Relaxed point defects in Sr2ZnWO6 (P21/c)

Each is one defect in a periodic cell, named by the atoms that it adds and removes. Nearby atoms may have rearranged, and its site needn't be the most stable one. Unless it was free, the lattice is the bulk crystal's, which may come from another functional.

W in place of one Sr atom (O48Sr15W9Zn8, charge +1, atomic moments summing to 0.9 μB), loosely relaxed in r2SCAN:
80
Lattice="0 -11.2128 0 5.6203 -5.6064 -7.9214 5.6327 -5.6064 7.9232" pbc="T T T"
Sr 5.643 -14.007 -5.917
Sr 5.659 -8.466 -5.914
O 5.485 -11.426 -5.821
O 5.432 -5.887 -5.809
O 7.004 -15.513 -4.234
O 7.083 -9.923 -4.208
O 4.405 -9.735 -3.968
W 5.663 -16.81 -3.929
O 4.289 -15.336 -3.901
O 6.961 -12.617 -3.914
W 5.652 -11.193 -3.946
Zn 8.452 -8.431 -3.923
O 6.75 -7.111 -3.762
O 4.235 -12.453 -3.658
O 3.946 -6.693 -3.499
W 3.88 -5.253 -2.068
Sr 8.47 -16.784 -1.962
Sr 5.786 -13.847 -1.982
Sr 2.755 -11.185 -1.978
Sr 8.454 -11.215 -1.95
O 5.858 -11.032 -2.033
O 5.888 -16.486 -1.908
O 2.481 -8.74 -1.943
O 8.409 -8.686 -1.857
Sr 5.641 -8.48 -1.931
O 2.706 -3.632 -1.941
O 8.362 -14.242 -1.846
O 3.818 -6.806 -0.675
O 4.093 -12.743 -0.431
O 1.448 -1.64 -0.401
O 9.628 -18.149 -0.184
O 9.789 -12.585 -0.238
O 4.265 -15.437 -0.087
W 2.727 -8.368 -0.105
O 6.921 -7.215 -0.112
O 7.068 -12.737 -0.013
Zn 0.003 -11.169 0
Zn 5.63 -11.194 0.006
O 4.276 -9.543 -0.05
W 8.438 -8.408 0.046
O 1.194 -7.273 -0.001
Zn 0.073 -5.6 -0.034
W 2.793 -2.875 -0.026
O 9.933 -15.272 0.105
W 8.516 -13.988 0.06
O 9.891 -20.85 0.204
Zn 5.829 -16.79 0.187
O 1.6 -9.898 0.28
O 7.19 -9.844 0.282
O 7.251 -15.404 0.388
O 1.51 -4.217 0.381
O 2.966 -13.779 1.796
O 3.029 -8.087 1.782
O 8.496 -19.344 1.948
Sr 8.578 -16.814 2.012
Sr 5.669 -13.999 1.964
O 8.686 -13.731 1.959
O 5.371 -11.449 1.993
Sr 2.894 -11.162 2.023
Sr 8.489 -11.208 2.028
Sr 5.629 -8.499 1.962
Sr 2.888 -5.615 2.001
O 5.495 -5.977 2.086
O 7.079 -15.606 3.629
O 6.938 -9.952 3.629
O 4.373 -15.407 3.752
O 4.27 -9.8 3.819
O 6.745 -12.712 3.909
W 5.602 -11.232 3.941
Zn 2.861 -8.368 3.918
W 5.65 -16.811 3.988
Zn 8.393 -13.974 4.014
Zn 8.385 -8.392 3.974
O 4.063 -12.46 4.137
O 6.936 -7.023 4.25
O 4.241 -6.881 4.264
O 5.598 -11.057 5.812
O 5.685 -16.446 5.853
Sr 5.524 -13.904 5.931
Sr 5.546 -8.48 5.881

W in place of one Sr atom (O48Sr15W9Zn8, charge +3, atomic moments summing to 0.9 μB), loosely relaxed in r2SCAN:
80
Lattice="0 -11.2128 0 5.6203 -5.6064 -7.9214 5.6327 -5.6064 7.9232" pbc="T T T"
Zn 5.614 -11.265 -7.866
Sr 5.644 -14.02 -5.889
O 5.432 -11.277 -5.854
Sr 5.558 -8.544 -5.942
O 5.308 -5.37 -5.71
O 7.187 -18.057 -4.261
O 6.839 -9.779 -4.128
O 6.772 -15.365 -3.956
O 7.055 -12.481 -4.009
Zn 2.828 -8.385 -3.966
O 4.557 -7.271 -3.951
W 5.594 -11.244 -3.937
O 4.11 -10.067 -3.867
Zn 8.419 -8.439 -3.87
W 5.693 -5.783 -3.879
O 4.386 -12.763 -3.756
O 3.926 -4.819 -3.158
Sr 2.749 -11.196 -2.087
O 6.026 -17.088 -2.028
Sr 8.506 -16.768 -1.999
Sr 5.744 -13.979 -1.995
O 5.791 -11.15 -2.03
Sr 8.431 -11.195 -1.957
O 2.522 -8.659 -1.98
Sr 5.616 -8.471 -1.95
O 8.358 -13.983 -1.92
O 8.156 -8.426 -1.878
O 2.471 -3.002 -1.909
W 2.814 -5.011 -1.598
O 3.549 -6.622 -0.644
O 4.218 -15.289 -0.396
O 4.049 -12.567 -0.274
O 9.854 -20.876 -0.191
O 9.607 -18.129 -0.187
O 10.004 -15.286 -0.246
O 9.753 -12.57 -0.058
O 4.308 -9.406 -0.056
W 2.681 -8.374 -0.128
Zn 11.209 -22.362 0.005
Zn 5.696 -16.819 -0.038
W 8.505 -14.022 -0.02
Zn 5.665 -11.149 -0.032
W 8.42 -8.392 0.026
O 7.23 -15.468 0.064
W 2.818 -13.873 0.126
O 7.046 -12.782 0.122
O 1.607 -9.94 0.123
O 1.107 -7.337 0.053
O 7.189 -9.87 0.215
O 1.761 -4.361 0.186
O 1.342 -1.587 0.211
O 6.922 -7.22 0.256
O 2.938 -8.249 1.822
O 8.761 -19.648 1.921
Sr 5.782 -14.109 1.906
O 8.681 -14.141 1.866
O 3.182 -13.987 1.909
Sr 8.514 -11.2 1.92
Sr 8.443 -16.84 1.962
O 5.228 -11.383 1.99
Sr 2.764 -10.979 2.027
Sr 5.549 -8.354 1.983
O 5.326 -5.589 1.973
Sr 2.781 -5.653 2.098
O 6.904 -9.79 3.55
O 7.057 -12.536 3.559
O 6.86 -15.404 3.731
W 5.728 -11.243 3.744
O 7.038 -18.074 3.772
Zn 8.38 -8.378 3.918
W 5.599 -5.587 3.915
Zn 2.809 -8.384 3.951
O 4.334 -7.016 4.02
O 4.321 -9.932 4.123
O 4.173 -4.305 4.11
O 4.531 -12.49 4.488
O 5.806 -16.849 5.825
O 6.748 -11.087 5.83
Sr 5.595 -14.111 5.949
Sr 5.557 -8.341 5.851

W in place of one Sr atom (O48Sr15W9Zn8, charge +4), loosely relaxed in HSE06:
80
Lattice="0 -11.2128 0 5.6203 -5.6064 -7.9214 5.6327 -5.6064 7.9232" pbc="T T T"
Zn 5.643 -11.232 -7.79
Sr 5.568 -8.582 -5.957
Sr 5.57 -13.984 -5.919
O 5.3 -11.254 -5.811
O 5.183 -5.549 -5.673
O 7.048 -9.962 -4.183
O 7.01 -15.549 -4.148
O 6.872 -12.634 -4.089
O 6.69 -7.116 -4.147
W 5.704 -16.796 -3.894
W 5.61 -11.196 -3.939
O 4.374 -9.731 -3.792
O 4.207 -12.493 -3.7
O 4.239 -4.249 -3.378
O 3.902 -6.609 -3.315
Sr 2.807 -11.159 -2.083
O 5.954 -16.854 -2.021
O 5.87 -11.151 -2.048
Sr 8.439 -11.152 -2.003
Sr 5.642 -8.379 -1.964
O 1.598 -5.693 -2.048
Sr 8.503 -16.709 -1.905
O 8.207 -14.042 -1.882
Sr 5.668 -13.837 -1.939
O 2.393 -8.686 -1.867
O 8.201 -8.48 -1.901
W 3.297 -5.352 -1.933
O 2.485 -3.314 -1.89
O 3.716 -6.674 -0.649
O 4.169 -4.244 -0.45
O 9.705 -18.151 -0.266
O 3.998 -12.686 -0.34
O 9.927 -15.253 -0.189
O 9.701 -12.542 -0.201
O 4.287 -9.444 -0.165
O 9.898 -20.841 -0.138
Zn 5.63 -11.158 -0.083
Zn 11.183 -11.174 -0.065
W 8.452 -19.612 -0.01
Zn 5.742 -16.796 0.039
W 8.47 -13.988 0.006
W 2.648 -8.491 -0.029
W 2.719 -2.836 0.007
O 1.357 -1.589 0.052
O 7.236 -15.43 0.239
O 7 -12.759 0.173
O 7.202 -9.82 0.217
O 1.244 -7.269 0.195
O 6.996 -7.163 0.15
O 1.571 -9.943 0.349
O 1.529 -4.243 0.411
O 3.179 -13.989 1.827
O 3.117 -8.244 1.832
O 8.724 -19.532 1.893
Sr 5.708 -14.177 1.928
O 8.736 -13.902 1.906
Sr 8.423 -11.278 1.879
O 5.136 -11.22 1.936
Sr 5.641 -8.358 1.924
Sr 8.431 -16.897 1.997
Sr 2.706 -11.379 1.964
Sr 2.806 -5.698 2.04
O 5.352 -5.69 2.025
O 6.96 -9.964 3.495
O 7.049 -15.575 3.664
O 6.766 -12.675 3.657
W 5.615 -11.22 3.663
W 5.637 -16.811 3.949
Zn 8.402 -8.417 3.938
O 6.908 -7.036 3.874
Zn 8.388 -13.987 4.01
Zn 2.853 -8.338 3.964
Zn 2.847 -2.858 3.988
O 4.374 -15.4 4.06
O 4.227 -6.878 4.167
O 4.224 -12.411 4.277
O 4.485 -9.876 4.37
O 5.882 -16.73 5.833
Sr 5.54 -13.964 5.89
Sr 5.575 -8.278 5.915

W in place of one Sr atom (O48Sr15W9Zn8, charge +3, atomic moments summing to 1 μB), loosely relaxed in HSE06:
80
Lattice="0 -11.2128 0 5.6203 -5.6064 -7.9214 5.6327 -5.6064 7.9232" pbc="T T T"
Zn 5.612 -11.265 -7.863
Sr 5.638 -14.013 -5.892
Sr 5.545 -8.546 -5.93
O 5.424 -11.278 -5.844
O 5.298 -5.361 -5.697
O 7.168 -18.046 -4.265
O 6.841 -9.79 -4.137
O 6.756 -15.365 -3.955
Zn 8.429 -13.993 -3.965
O 7.045 -12.48 -4.022
Zn 2.824 -8.387 -3.966
O 4.558 -7.26 -3.963
W 5.598 -11.244 -3.938
O 4.127 -10.065 -3.861
Zn 8.421 -8.435 -3.875
W 5.682 -5.776 -3.875
O 4.392 -12.75 -3.76
O 3.935 -4.805 -3.151
Sr 2.748 -11.193 -2.098
O 6.029 -17.09 -2.04
Sr 8.505 -16.769 -1.994
Sr 5.74 -13.982 -2.004
Sr 8.436 -11.193 -1.954
O 5.808 -11.149 -2.044
O 2.525 -8.658 -1.967
Sr 5.621 -8.473 -1.96
O 8.346 -13.988 -1.911
O 8.147 -8.434 -1.874
O 2.465 -3.004 -1.902
W 2.811 -5.001 -1.594
O 3.554 -6.627 -0.624
O 4.215 -15.289 -0.398
O 4.033 -12.575 -0.302
O 9.853 -20.869 -0.198
O 9.597 -18.135 -0.188
O 9.999 -15.276 -0.243
O 9.737 -12.574 -0.066
O 4.308 -9.386 -0.071
W 2.686 -8.365 -0.127
Zn 11.206 -22.363 0.008
Zn 5.699 -16.823 -0.039
W 8.501 -14.023 -0.021
Zn 5.66 -11.149 -0.038
W 8.419 -8.398 0.021
O 7.244 -15.473 0.07
W 2.821 -13.873 0.127
O 7.042 -12.798 0.12
O 1.615 -9.927 0.126
O 1.117 -7.34 0.064
O 7.201 -9.876 0.216
O 1.781 -4.365 0.189
O 1.344 -1.605 0.222
O 6.927 -7.23 0.255
O 2.95 -8.25 1.81
O 8.764 -19.648 1.91
Sr 5.793 -14.118 1.904
O 8.679 -14.14 1.858
O 3.2 -13.981 1.895
Sr 8.508 -11.2 1.922
Sr 8.444 -16.845 1.962
O 5.21 -11.384 1.999
Sr 2.747 -10.969 2.034
Sr 5.553 -8.35 1.983
O 5.329 -5.588 1.988
Sr 2.791 -5.654 2.104
O 6.893 -9.801 3.541
O 7.041 -12.535 3.552
O 6.865 -15.418 3.734
W 5.72 -11.243 3.74
O 7.026 -18.079 3.766
Zn 8.385 -8.388 3.918
W 5.602 -5.589 3.918
O 4.333 -7.005 4.023
O 4.326 -9.937 4.135
O 4.188 -4.31 4.116
O 4.537 -12.477 4.508
O 5.82 -16.854 5.818
O 6.765 -11.082 5.836
Sr 5.601 -14.107 5.947
Sr 5.553 -8.339 5.854

W in place of one Sr atom (O48Sr15W9Zn8, charge +2), loosely relaxed in HSE06:
80
Lattice="0 -11.2128 0 5.6203 -5.6064 -7.9214 5.6327 -5.6064 7.9232" pbc="T T T"
Zn 5.591 -11.287 -7.876
Sr 5.609 -8.511 -5.951
Sr 5.67 -14.049 -5.872
O 5.39 -11.313 -5.837
O 5.254 -5.351 -5.656
O 7.137 -18.037 -4.258
O 6.815 -9.797 -4.135
O 7.051 -12.48 -4.016
Zn 2.823 -8.395 -3.964
O 6.754 -15.378 -3.908
W 5.583 -11.258 -3.945
Zn 8.41 -8.428 -3.93
O 4.551 -7.275 -3.94
O 4.403 -12.78 -3.759
O 4.103 -10.095 -3.839
W 5.635 -5.761 -3.831
O 3.964 -4.806 -3.038
Sr 2.76 -11.24 -2.052
O 6.045 -17.157 -2.008
Sr 8.5 -16.758 -2.04
Sr 5.755 -13.946 -1.983
O 5.8 -11.17 -2.037
Sr 8.436 -11.197 -1.963
O 2.522 -8.662 -1.956
Sr 5.642 -8.504 -1.981
O 2.471 -2.901 -2.009
O 8.35 -13.982 -1.906
O 8.163 -8.443 -1.898
W 2.803 -4.836 -1.452
O 3.433 -6.539 -0.579
O 4.36 -15.292 -0.333
O 4.037 -12.566 -0.258
O 9.875 -20.868 -0.215
O 9.572 -18.117 -0.235
O 10.008 -15.262 -0.239
O 9.723 -12.552 -0.08
O 4.316 -9.319 -0.077
W 2.659 -8.361 -0.121
Zn 11.232 -22.389 -0.003
Zn 5.735 -16.835 -0.031
W 2.815 -13.978 0.022
W 8.512 -14.034 -0.008
Zn 5.648 -11.184 -0.015
W 8.431 -8.404 0
O 1.051 -7.392 0.034
O 7.287 -15.495 0.081
O 7.037 -12.819 0.139
O 1.306 -1.654 0.146
O 1.644 -9.952 0.16
O 7.214 -9.889 0.175
O 1.677 -4.45 0.249
O 6.929 -7.26 0.275
O 2.923 -8.221 1.808
O 8.808 -19.643 1.878
Sr 5.703 -14.07 1.897
O 8.72 -14.126 1.862
O 3.138 -14.03 1.878
Sr 8.481 -11.217 1.897
Sr 8.447 -16.836 1.954
O 5.282 -11.338 2.042
Sr 2.802 -11.155 1.972
Sr 5.524 -8.378 1.984
O 5.324 -5.605 1.983
Sr 2.801 -5.633 2.131
O 6.948 -9.772 3.477
O 7.061 -12.531 3.578
O 7.037 -18.048 3.729
O 6.842 -15.383 3.706
W 5.786 -11.204 3.827
W 5.611 -16.792 3.9
Zn 8.383 -8.367 3.863
Zn 2.816 -8.409 3.951
O 4.337 -6.995 4.035
O 4.36 -9.901 4.141
O 4.179 -4.309 4.107
O 4.54 -12.456 4.486
O 5.841 -16.833 5.801
O 6.715 -10.942 5.778
Sr 5.591 -14.108 5.914
Sr 5.544 -8.317 5.876

W in place of one Sr atom (O48Sr15W9Zn8, charge +1, atomic moments summing to 1 μB), loosely relaxed in HSE06:
80
Lattice="0 -11.2128 0 5.6203 -5.6064 -7.9214 5.6327 -5.6064 7.9232" pbc="T T T"
Sr 5.641 -14.003 -5.916
Sr 5.655 -8.466 -5.916
O 5.473 -11.42 -5.816
O 5.423 -5.885 -5.802
O 6.997 -15.529 -4.235
O 7.082 -9.936 -4.215
O 4.416 -9.733 -3.96
W 5.648 -16.813 -3.923
O 4.296 -15.336 -3.875
O 6.946 -12.621 -3.918
W 5.65 -11.192 -3.947
Zn 8.449 -8.43 -3.924
O 6.73 -7.118 -3.769
O 4.231 -12.437 -3.656
O 3.949 -6.685 -3.484
W 3.899 -5.254 -2.067
Sr 8.473 -16.782 -1.962
Sr 5.782 -13.838 -1.981
Sr 2.745 -11.188 -1.98
Sr 8.452 -11.211 -1.95
O 5.866 -11.033 -2.041
O 5.883 -16.495 -1.914
O 2.481 -8.735 -1.933
O 8.404 -8.687 -1.852
Sr 5.643 -8.485 -1.928
O 2.721 -3.643 -1.938
O 8.348 -14.245 -1.838
O 3.814 -6.803 -0.674
O 4.081 -12.75 -0.443
O 1.449 -1.651 -0.405
O 9.619 -18.152 -0.194
O 9.776 -12.583 -0.248
O 4.27 -15.432 -0.102
O 4.277 -9.529 -0.059
W 2.728 -8.369 -0.103
O 6.925 -7.227 -0.103
O 7.065 -12.749 -0.008
Zn 0.006 -11.166 -0.001
Zn 5.631 -11.197 0.005
W 8.439 -8.41 0.046
O 1.204 -7.277 0.005
Zn 0.072 -5.598 -0.035
W 2.795 -2.882 -0.032
O 9.933 -15.261 0.098
W 8.518 -13.987 0.06
O 9.896 -20.839 0.197
Zn 5.827 -16.797 0.188
O 1.62 -9.893 0.294
O 7.201 -9.845 0.289
O 7.264 -15.403 0.394
O 1.525 -4.217 0.386
O 2.975 -13.782 1.782
O 3.042 -8.08 1.769
O 8.506 -19.344 1.942
Sr 8.579 -16.817 2.013
Sr 5.678 -13.997 1.972
O 8.694 -13.728 1.95
O 5.354 -11.449 1.996
Sr 2.897 -11.165 2.032
Sr 8.491 -11.208 2.031
Sr 5.631 -8.492 1.96
Sr 2.891 -5.614 2.006
O 5.487 -5.977 2.096
O 7.081 -15.62 3.63
O 6.931 -9.963 3.62
O 4.382 -15.4 3.759
O 4.278 -9.796 3.819
O 6.732 -12.717 3.902
W 5.601 -11.233 3.938
Zn 2.857 -8.369 3.918
W 5.649 -16.808 3.992
Zn 8.395 -13.973 4.012
Zn 8.384 -8.396 3.978
O 4.056 -12.446 4.137
O 6.923 -7.028 4.242
O 4.235 -6.867 4.268
O 5.695 -16.44 5.849
O 5.6 -11.056 5.802
Sr 5.528 -13.905 5.929
Sr 5.54 -8.478 5.878

W in place of one Sr atom (O48Sr15W9Zn8), loosely relaxed in HSE06:
80
Lattice="0 -11.2128 0 5.6203 -5.6064 -7.9214 5.6327 -5.6064 7.9232" pbc="T T T"
Sr 5.63 -14.043 -5.862
Sr 5.654 -8.361 -5.908
O 5.462 -5.641 -5.931
O 5.215 -11.256 -5.77
O 7.15 -15.541 -4.289
O 7.066 -18.189 -4.237
O 6.831 -12.602 -4.089
O 6.889 -9.889 -4.13
W 5.674 -16.811 -3.99
Zn 8.461 -19.615 -3.899
O 4.501 -15.363 -3.946
Zn 8.459 -14.051 -3.921
W 5.534 -11.206 -3.875
Zn 2.808 -8.366 -3.925
O 4.393 -6.956 -3.899
Zn 2.808 -2.922 -3.923
O 4.23 -9.841 -3.666
O 4.145 -12.511 -3.615
O 6.034 -16.833 -2.163
Sr 8.493 -16.823 -2.103
Sr 5.572 -13.977 -1.999
O 5.87 -11.182 -1.994
Sr 5.617 -8.314 -2.048
O 8.066 -14.067 -1.876
Sr 2.797 -11.214 -1.913
Sr 8.411 -11.225 -1.908
O 2.465 -8.52 -1.891
O 8.106 -8.476 -1.874
O 2.497 -3.238 -1.931
W 2.566 -5.122 -0.903
O 4.294 -15.418 -0.465
O 3.876 -6.667 -0.538
O 9.749 -18.285 -0.341
O 9.688 -15.45 -0.344
O 4.145 -12.722 -0.267
O 9.787 -20.962 -0.161
O 9.737 -12.716 -0.21
O 4.273 -9.428 -0.165
W 2.799 -8.3 -0.05
Zn 5.669 -16.852 -0.019
W 8.41 -14.094 0.003
Zn 11.232 -11.262 -0.009
W 8.416 -8.441 0.021
Zn 11.037 -16.857 0.143
O 1.501 -12.66 0.1
Zn 5.637 -11.282 0.073
O 1.541 -6.731 0.112
O 1.098 -4.049 0.051
W 2.803 -2.921 0.059
O 7.082 -12.741 0.248
O 6.97 -7.171 0.183
O 7.072 -15.416 0.319
O 7.181 -9.842 0.291
O 1.446 -9.529 0.266
O 3.134 -8.141 1.821
O 8.756 -19.444 1.872
O 3.091 -14.185 1.909
O 8.803 -14.115 1.871
Sr 2.763 -11.304 1.937
Sr 5.647 -14.027 1.987
Sr 8.527 -11.336 1.967
Sr 5.646 -8.512 2.012
Sr 8.337 -16.865 2.06
O 5.242 -11.237 2.077
O 5.297 -5.705 2.106
Sr 2.768 -5.631 2.246
O 7.082 -9.94 3.455
O 6.986 -12.645 3.564
O 6.938 -15.538 3.728
O 6.869 -7.049 3.874
W 5.796 -11.22 3.978
W 5.597 -5.64 3.987
O 4.257 -4.269 4.185
O 4.414 -12.536 4.31
O 4.481 -9.84 4.262
O 4.176 -6.912 4.266
O 6.419 -11.154 5.764
O 5.902 -16.758 5.89
Sr 5.588 -14.063 5.952
Sr 5.622 -8.383 6.013

W in place of one Sr atom (O48Sr15W9Zn8, charge -1, atomic moments summing to 1 μB), loosely relaxed in HSE06:
80
Lattice="0 -11.2128 0 5.6203 -5.6064 -7.9214 5.6327 -5.6064 7.9232" pbc="T T T"
Zn 5.632 -16.781 -7.878
Zn 5.621 -11.274 -7.896
Sr 5.723 -8.426 -5.964
Sr 5.715 -14.058 -5.899
O 5.359 -11.33 -5.841
O 5.246 -5.372 -5.703
O 7.11 -18.014 -4.21
O 7.082 -12.456 -4.071
O 6.787 -9.788 -4.144
Zn 2.823 -8.397 -3.959
O 6.768 -15.359 -3.941
W 5.589 -11.264 -3.944
O 4.531 -7.25 -3.934
O 4.435 -12.807 -3.753
O 4.086 -10.134 -3.799
W 5.57 -5.675 -3.836
O 4.073 -4.695 -3.146
Sr 8.463 -16.765 -2.087
O 6.034 -17.155 -1.997
Sr 2.725 -11.262 -1.976
O 5.862 -11.195 -2.045
Sr 8.449 -11.199 -1.98
O 2.504 -8.683 -1.96
Sr 5.67 -8.473 -2.034
O 2.337 -2.822 -2.035
Sr 5.678 -13.956 -1.916
O 8.269 -14.021 -1.895
O 8.178 -8.475 -1.914
W 2.828 -4.792 -1.418
O 3.455 -6.62 -0.504
O 9.56 -18.111 -0.285
O 9.986 -15.28 -0.271
O 4.069 -12.515 -0.26
O 9.901 -20.864 -0.224
O 4.42 -15.314 -0.195
O 9.683 -12.556 -0.14
O 4.353 -9.344 -0.117
W 2.718 -8.322 -0.111
W 8.445 -19.625 -0.002
Zn 5.711 -16.85 -0.028
W 8.496 -14.062 0.007
W 2.82 -13.984 -0.013
Zn 5.595 -11.15 0.023
O 1.041 -7.392 0.016
O 7.304 -15.541 0.138
O 7.029 -12.861 0.184
O 1.648 -9.92 0.197
O 7.259 -9.924 0.155
O 1.281 -1.533 0.156
O 6.919 -7.304 0.264
O 1.606 -4.401 0.27
O 2.961 -8.213 1.814
O 8.84 -19.607 1.862
O 8.802 -14.129 1.863
Sr 5.605 -13.994 1.924
Sr 2.814 -11.288 1.926
Sr 8.435 -11.267 1.907
Sr 8.463 -16.841 1.977
O 3.138 -13.973 1.958
Sr 5.518 -8.448 2
O 5.31 -5.726 1.996
O 5.303 -11.281 2.052
Sr 2.821 -5.567 2.085
O 6.999 -9.809 3.401
O 6.833 -15.398 3.636
O 7.039 -12.568 3.561
O 7.061 -18.055 3.723
W 5.8 -11.191 3.945
Zn 8.394 -8.419 3.908
W 5.622 -5.603 3.888
Zn 2.841 -13.957 3.962
Zn 2.813 -8.409 3.954
O 4.353 -7.027 4.103
O 4.173 -4.35 4.078
O 4.36 -9.898 4.166
O 4.484 -12.514 4.394
O 6.546 -10.964 5.683
O 5.851 -16.791 5.785
Sr 5.618 -14.098 5.914
Sr 5.542 -8.294 5.947

W in place of one Sr atom (O48Sr15W9Zn8, charge -2), relaxed in HSE06:
80
Lattice="0 -11.2128 0 5.6203 -5.6064 -7.9214 5.6327 -5.6064 7.9232" pbc="T T T"
Zn 5.652 -16.805 -7.846
Sr 5.88 -14.087 -5.99
Sr 5.805 -8.374 -5.957
O 5.64 -11.581 -5.9
O 5.386 -5.957 -5.733
O 7.181 -15.624 -4.256
O 4.496 -9.74 -4.286
O 4.522 -15.214 -4.16
O 7.137 -10.048 -4.214
W 5.665 -11.251 -4.018
W 5.659 -16.721 -3.866
Zn 2.824 -2.842 -3.936
O 6.823 -12.739 -3.782
O 4.108 -12.34 -3.785
O 6.809 -7.065 -3.749
O 4.206 -6.501 -3.214
O 5.714 -10.973 -2.124
Sr 8.429 -16.794 -2.028
O 6.016 -16.283 -2.018
Sr 5.477 -13.918 -1.977
Sr 2.619 -11.352 -1.954
Sr 8.348 -11.267 -1.977
Sr 5.68 -8.476 -1.991
W 2.764 -7.127 -2.014
O 8.412 -8.722 -1.895
O 2.846 -2.942 -1.89
O 8.514 -14.283 -1.832
O 2.027 -9.008 -1.811
O 1.316 -7.172 -0.354
O 3.941 -6.775 -0.376
O 9.603 -18.149 -0.213
O 6.944 -12.822 -0.234
O 4.004 -12.501 -0.169
O 9.641 -12.513 -0.172
O 6.935 -7.223 -0.197
O 1.296 -1.596 -0.206
W 2.841 -8.522 -0.088
Zn 0.09 -5.595 -0.097
Zn 5.596 -5.576 -0.097
W 8.447 -14.007 0.039
Zn 5.643 -11.25 0.016
W 8.419 -8.409 0.018
W 2.805 -2.825 -0.032
O 4.394 -9.612 0.056
O 9.924 -20.795 0.197
O 4.31 -15.149 0.218
O 7.239 -9.901 0.197
O 1.566 -4.199 0.25
O 7.255 -15.446 0.35
O 9.906 -15.177 0.344
O 1.619 -10.007 0.456
O 2.882 -8.046 1.847
Sr 2.917 -5.635 1.824
O 8.37 -19.368 1.893
Sr 8.608 -16.871 1.932
O 2.771 -13.693 1.883
O 8.348 -13.573 1.944
Sr 5.705 -14.009 1.965
Sr 3.024 -11.226 2.003
Sr 8.537 -11.129 2.021
Sr 5.671 -8.434 1.966
O 5.475 -5.954 2.019
O 5.68 -11.53 2.111
O 7.087 -15.675 3.58
O 4.425 -15.332 3.722
O 7.07 -9.939 3.74
O 4.402 -9.719 3.702
Zn 8.493 -14.24 3.834
Zn 2.812 -14.006 3.916
Zn 2.84 -8.414 3.875
W 5.593 -5.618 3.905
W 5.66 -11.15 4.03
O 4.197 -12.437 4.136
O 6.816 -7.073 4.133
O 4.112 -6.807 4.163
O 6.869 -12.5 4.54
O 5.606 -16.57 5.797
Sr 5.355 -14.023 5.938
O 5.375 -10.754 5.886
Sr 5.509 -8.323 5.938

One interstitial Sr atom (O48Sr17W8Zn8, charge +2), loosely relaxed in r2SCAN:
81
Lattice="0 -11.2128 0 5.6203 -5.6064 -7.9214 5.6327 -5.6064 7.9232" pbc="T T T"
Sr 5.687 -8.439 -6.014
Sr 6.55 -14.891 -5.932
Sr 4.75 -13.134 -5.942
O 5.315 -10.892 -5.852
O 5.745 -5.912 -5.883
O 4.64 -15.306 -4.272
O 6.667 -12.718 -4.324
O 7.321 -15.832 -3.979
O 7.141 -10.032 -4.05
W 5.63 -11.118 -3.9
O 4.122 -6.789 -3.853
W 5.654 -5.712 -3.905
O 4.059 -12.339 -3.815
O 6.824 -7.203 -3.829
O 4.398 -9.703 -3.677
O 5.609 -16.647 -2.068
Sr 5.577 -13.981 -2.067
O 5.895 -11.321 -2.057
Sr 8.468 -16.73 -1.955
Sr 2.733 -11.227 -2.007
Sr 8.466 -11.229 -1.975
Sr 5.655 -8.398 -1.991
Sr 2.814 -5.588 -1.996
O 8.172 -13.911 -1.934
O 8.494 -8.648 -1.906
O 2.597 -8.305 -1.913
O 2.884 -3.035 -1.948
O 9.893 -15.199 -0.271
O 4.404 -9.588 -0.225
O 6.911 -7.185 -0.226
O 1.356 -1.677 -0.163
O 9.572 -18.073 -0.149
O 4.05 -12.57 -0.145
O 9.663 -12.504 -0.118
W 2.928 -8.418 -0.083
W 8.342 -8.412 -0.061
O 4.009 -6.888 -0.122
Zn 5.629 -16.807 0.014
W 8.432 -13.972 -0.023
Zn 5.641 -11.244 0.004
O 1.817 -10.053 -0.002
W 2.856 -2.866 -0.036
Zn 0.047 -0.089 -0.039
O 7.203 -15.445 0.085
O 4.34 -15.248 0.071
O 7.248 -9.915 0.102
O 1.646 -4.355 0.098
O 6.99 -12.761 0.202
O 9.946 -20.665 0.344
O 1.303 -7.389 0.324
O 8.147 -19.317 1.897
O 8.685 -14.06 1.882
O 2.849 -13.912 1.878
O 3.164 -8.513 1.893
Sr 8.229 -16.611 1.982
Sr 5.629 -14.042 1.969
Sr 3.027 -11.461 1.975
Sr 8.564 -11.223 1.967
Sr 5.657 -8.462 2.039
Sr 2.798 -5.741 1.987
O 5.464 -11.168 2.064
O 5.635 -5.775 2.08
O 4.395 -15.327 3.838
O 6.878 -12.708 3.775
O 7.205 -10.045 3.84
O 7.082 -15.585 3.886
Zn 2.851 -14.027 3.95
Zn 8.437 -14.012 3.938
W 5.696 -11.243 3.97
Zn 2.945 -8.458 4.013
Zn 8.341 -8.378 3.983
W 5.582 -5.579 3.992
O 4.184 -12.426 4.092
O 4.091 -6.787 4.069
O 4.534 -9.727 4.166
O 6.792 -7.052 4.186
O 5.556 -16.579 5.905
O 5.902 -11.323 5.881
Sr 5.593 -13.964 6.017
Sr 5.667 -8.413 5.95
Zn 5.625 -11.127 7.877
